Relaxed surfaces of CuLi3GaAl3Ge8N16 (P1)

Miller indices refer to the conventional cell with roughly a = 6.3 Å, b = 7.4 Å, c = 7.4 Å, alpha = 93.3°, beta = 90.0°, gamma = 90.0°. A slab's termination, or an adsorbate's site, needn't be the most stable one. Unless it was free, the lattice is the bulk crystal's, which may come from another functional.

A (01-1) slab (6 Al, 2 Cu, 2 Ga, 16 Ge, 6 Li and 32 N atoms), relaxed in r2SCAN with the first 32 atoms held:
64
Lattice="6.312 0 0 -0.0022 10.1936 0 0 0 23.2491" pbc="T T F"
N 1.468 3.28 9.749
Ga 1.591 0.065 9.805
Ge 4.736 0.064 9.816
N 4.852 3.3 9.779
Al 1.587 5.165 9.821
Ge 4.73 5.157 9.824
N 1.49 8.324 9.761
N 4.851 8.4 9.78
N 6.296 5.868 10.529
N 6.275 0.762 10.568
Ge 0.006 2.616 10.672
Li 3.164 2.661 10.718
Ge 0.002 7.725 10.686
Li 3.17 7.741 10.723
N 3.211 0.583 10.779
N 3.176 5.646 10.755
Li 0.007 0.12 12.522
N 0.029 3.042 12.48
Cu 6.304 5.077 12.478
Ge 3.167 5.158 12.537
N 0.02 8.224 12.47
Ge 3.179 0.068 12.557
N 3.153 3.3 12.695
N 3.156 8.403 12.682
Ge 1.599 2.584 13.419
Al 4.747 2.612 13.434
N 1.689 5.867 13.404
Ge 1.58 7.73 13.403
Al 4.753 7.725 13.422
N 1.707 0.728 13.457
N 4.632 0.73 13.493
N 4.614 5.841 13.486
N 0.003 8.117 7.026
N 6.288 3.212 7.057
Li 6.296 5.165 7.051
N 3.126 3.333 7.307
N 3.132 8.429 7.33
Cu 6.197 10.028 7.285
Ge 3.123 0.008 7.376
Ge 3.138 5.099 7.398
N 1.604 0.798 7.933
Ge 1.43 2.71 7.906
Al 4.81 2.695 7.936
Ge 1.479 7.734 7.941
N 1.65 5.86 8.039
Al 4.798 7.745 7.956
N 4.601 0.798 8.071
N 4.629 5.857 8.068
N 1.515 3.251 15.193
N 4.814 3.324 15.215
N 1.493 8.395 15.178
N 4.808 8.421 15.206
Al 1.668 0.104 15.29
Ge 4.61 0.119 15.304
Ga 1.684 5.21 15.305
Ge 4.62 5.222 15.308
Ge 6.3 2.524 15.796
Ge 6.296 7.641 15.796
N 6.296 0.763 15.927
N 6.275 5.884 15.954
N 3.156 0.567 16.195
Li 3.164 2.533 16.195
N 3.198 5.713 16.242
Li 3.16 7.687 16.187

A (11-1) slab (9 Al, 3 Cu, 3 Ga, 24 Ge, 9 Li and 48 N atoms), relaxed in r2SCAN with the first 32 atoms held:
96
Lattice="9.7407 0 0 -4.4045 8.6853 0 0 0 25.7763" pbc="T T F"
Li 1.731 1.816 11.186
N 2.841 3.593 11.214
Li 4.391 6.143 11.177
N 5.483 7.912 11.254
Ge 8.639 0.603 11.515
Ge 1.576 4.944 11.518
N -0.225 2.244 11.564
N 2.444 6.591 11.563
Ge 4.251 0.28 12.186
Ge 6.942 4.667 12.21
N 5.156 1.911 12.258
N -1.876 6.277 12.309
Ge 4.091 3.397 12.561
Ge -2.981 7.732 12.583
N 2.479 0.579 12.665
N 5.159 4.921 12.672
N 7.695 0.365 13.088
N 0.582 4.722 13.072
Ge -0.316 3.092 13.204
Ge 2.349 7.451 13.195
N 0.544 7.782 13.445
N 7.636 3.489 13.469
Ga 6.584 1.865 13.567
Al -0.48 6.198 13.577
N 3.323 3.068 14.223
N -3.749 7.427 14.24
Al 2.211 1.54 14.265
Al 4.899 5.89 14.27
Li 9.085 0.263 14.599
N 0.401 2.067 14.569
Cu 2.071 4.735 14.557
N 3.114 6.482 14.583
Li -1.251 3.675 7.015
Li 1.42 8.044 7
N 6.858 0.977 7.171
N -0.208 5.311 7.163
N 6.622 4.011 7.469
N -0.434 8.334 7.479
Ge -1.12 6.736 7.673
Ge 5.972 2.398 7.754
Ge 1.271 2.153 8.102
N 2.193 3.731 8.215
N 4.849 8.045 8.161
Ge 8.168 0.856 8.407
Ge 1.079 5.156 8.426
Ge 3.897 6.582 8.464
N -0.519 2.383 8.564
N 2.118 6.736 8.556
Ge 3.77 0.556 9.03
N 4.611 2.204 8.958
Ge 6.477 4.916 9.015
N -2.402 6.544 8.953
N 1.99 0.963 9.346
N 4.642 5.215 9.323
Al 3.565 3.655 9.459
Ga -3.456 8.052 9.47
N 7.42 0.533 10.112
N 0.343 4.907 10.131
Al -0.766 3.379 10.164
Al 1.841 7.737 10.183
Cu 6.151 2.192 10.445
N 7.184 3.97 10.472
Li -0.964 6.427 10.538
N 0.055 8.252 10.462
N 5.842 1.723 15.348
Li 7.372 4.323 15.291
N -1.206 6.097 15.316
Li 0.304 8.65 15.284
Ge 4.61 3.083 15.615
N 5.4 4.757 15.649
Ge -2.479 7.425 15.615
N 2.746 0.411 15.652
Ge 0.152 2.783 16.315
N 8.16 0.111 16.41
N 1.04 4.422 16.35
Ge 2.855 7.185 16.35
Ge 7.05 1.573 16.815
N 8.151 3.082 16.784
Ge -0.014 5.912 16.763
N 1.086 7.423 16.813
N -3.509 7.205 17.138
N 3.61 2.827 17.182
Ge 2.656 1.226 17.345
Ga 2.642 4.411 17.296
Al 9.695 0.034 17.354
Ge 5.365 5.564 17.377
N 0.847 1.59 17.542
N 3.548 5.996 17.575
Al -2.024 4.247 18.167
Al 0.747 8.661 18.185
N -0.783 5.529 18.346
N 6.291 1.301 18.389
N 3.421 0.252 18.649
N 6.028 4.498 18.614
Li 5.12 2.809 18.786
Cu -1.401 7.172 18.916

A (1-11) slab (9 Al, 3 Cu, 3 Ga, 24 Ge, 9 Li and 48 N atoms), relaxed in r2SCAN with the first 32 atoms held:
96
Lattice="9.7492 0 0 4.4253 8.6928 0 0 0 25.7623" pbc="T T F"
N 6.57 1.627 11.216
Cu 5.533 3.378 11.194
N 3.875 6.053 11.218
Li 12.513 7.823 11.17
Ge 5.272 0.294 11.522
Ge 2.604 4.695 11.522
N 3.507 3.063 11.592
N 10.575 7.349 11.562
Ge 0.893 0.629 12.199
Ge 7.981 4.972 12.189
N 8.897 3.354 12.303
N 6.232 7.704 12.302
N 8.863 0.357 12.627
Ge 7.809 1.886 12.575
Ge 5.134 6.239 12.563
N 6.204 4.716 12.671
N 4.291 0.533 13.082
N 11.379 4.887 13.094
Ge 3.399 2.166 13.211
Ge 10.465 6.507 13.203
N 1.579 1.851 13.429
N 8.658 6.176 13.435
Al 10.289 3.424 13.568
Al 7.634 7.755 13.555
N 7.025 2.185 14.228
Al 5.924 3.721 14.25
N 4.37 6.473 14.233
Ga 13.019 8.068 14.264
Li 5.713 0.655 14.592
N 4.125 3.182 14.572
Li 3.052 4.982 14.593
N 11.16 7.535 14.576
Li 2.475 1.65 6.997
Cu 9.34 5.294 6.988
N 10.785 4.147 7.054
N 3.489 0.005 7.188
N 10.363 1.252 7.469
N 7.584 5.637 7.457
Ge 9.657 2.846 7.647
Ge 6.991 7.284 7.68
N 5.927 1.556 8.231
N 3.259 5.913 8.221
Ge 12.05 7.453 8.163
Ge 4.816 0.072 8.417
Ge 11.928 4.46 8.441
N 3.196 2.895 8.551
Ge 4.976 3.004 8.641
N 10.283 7.241 8.583
Ge 0.408 0.356 9.023
N 8.372 3.053 8.963
Ge 7.534 4.714 9.043
N 5.712 7.418 8.967
N 8.358 0.009 9.31
N 5.716 4.463 9.352
Al 7.342 1.561 9.46
Al 4.624 5.994 9.471
N 4.057 0.312 10.123
N 11.133 4.708 10.112
Ga 2.878 1.849 10.198
Al 10.017 6.234 10.163
N 1.048 1.343 10.471
Li 9.825 3.182 10.539
N 8.222 5.689 10.458
Li 7.175 7.504 10.545
Cu 1.402 0.895 15.318
N 9.575 3.554 15.302
Li 8.425 5.322 15.29
N 6.927 7.856 15.302
Ge 8.311 2.227 15.615
N 6.465 4.849 15.629
Ge 5.655 6.515 15.616
N 9.152 0.556 15.658
Ge 3.89 2.471 16.332
Ge 10.963 6.821 16.332
N 4.791 0.854 16.4
N 11.867 5.202 16.401
N 2.123 2.219 16.777
Ge 10.76 3.733 16.794
N 9.204 6.556 16.76
Ge 8.117 8.065 16.823
N 7.295 2.43 17.17
N 4.625 6.764 17.153
Al 6.339 0.903 17.322
Al 3.664 5.245 17.327
Ge 6.387 4.074 17.365
Ge 13.492 8.417 17.383
N 4.564 3.699 17.529
N 11.665 8.052 17.509
Al 1.706 0.988 18.146
Ga 8.8 5.308 18.198
N 10.004 3.949 18.385
N 7.308 8.372 18.354
N 9.754 0.767 18.623
N 7.03 5.134 18.638
Li 8.844 2.45 18.799
Li 6.17 6.863 18.799

A (001) slab (6 Al, 2 Cu, 2 Ga, 16 Ge, 6 Li and 32 N atoms), relaxed in r2SCAN with the first 26 atoms held:
64
Lattice="6.312 0 0 0.0106 7.4279 0 0 0 28.483" pbc="T T F"
Li 6.302 3.644 11.375
Ge 3.162 3.706 11.389
N 3.194 2.06 12.236
N 6.258 1.784 12.25
Ge 1.565 6.059 12.648
Al 4.738 6.077 12.639
N 3.141 5.073 12.654
N 6.317 5.042 12.93
Ga 1.574 1.708 13.28
Ge 4.719 1.716 13.274
N 1.674 7.339 14.002
N 4.599 7.417 13.965
Li 3.156 4.104 14.481
Ge 6.3 4.088 14.517
N 4.836 2.966 14.649
N 1.475 3.004 14.717
Ge 3.152 7.196 15.113
Cu 6.289 7.209 15.213
N 6.282 5.249 15.976
N 3.162 5.566 15.982
Al 4.722 2.168 16.348
N 3.128 1.158 16.355
Ge 1.574 2.177 16.378
N 0.004 1.18 16.69
Al 1.572 5.216 16.973
Ge 4.716 5.224 16.976
Li 3.154 4.499 7.088
N 4.727 3.424 7.241
N 1.54 3.497 7.317
Ge 6.251 4.216 7.351
Ge 2.658 0.207 7.72
Cu 0.229 0.117 8.034
N 6.266 5.716 8.5
N 3.148 6.027 8.57
Ge 1.618 2.65 8.931
Al 4.667 2.587 8.875
N 3.112 1.55 8.986
N 0.014 1.617 9.23
Al 1.58 5.609 9.564
Ge 4.673 5.66 9.555
N 1.671 3.899 10.316
N 4.613 3.927 10.252
Li 3.143 0.584 10.777
Ge 6.296 0.592 10.835
N 4.844 6.897 10.94
N 1.45 6.876 10.972
N 4.639 3.504 17.648
N 1.663 3.475 17.689
Li 3.178 0.148 18.14
Ge 6.268 0.125 18.256
N 1.49 6.496 18.401
N 4.815 6.455 18.359
Ge 3.173 3.292 18.736
Li 6.278 3.268 18.936
N 3.262 1.689 19.577
N 6.208 1.232 19.791
N 3.149 4.578 19.981
Ge 1.555 5.454 20.033
Al 4.732 5.523 20.046
Ga 1.653 1.204 20.344
N 6.314 4.753 20.452
Ge 4.665 1.527 20.987
N 2.54 6.987 21.035
N 3.773 7.005 20.993
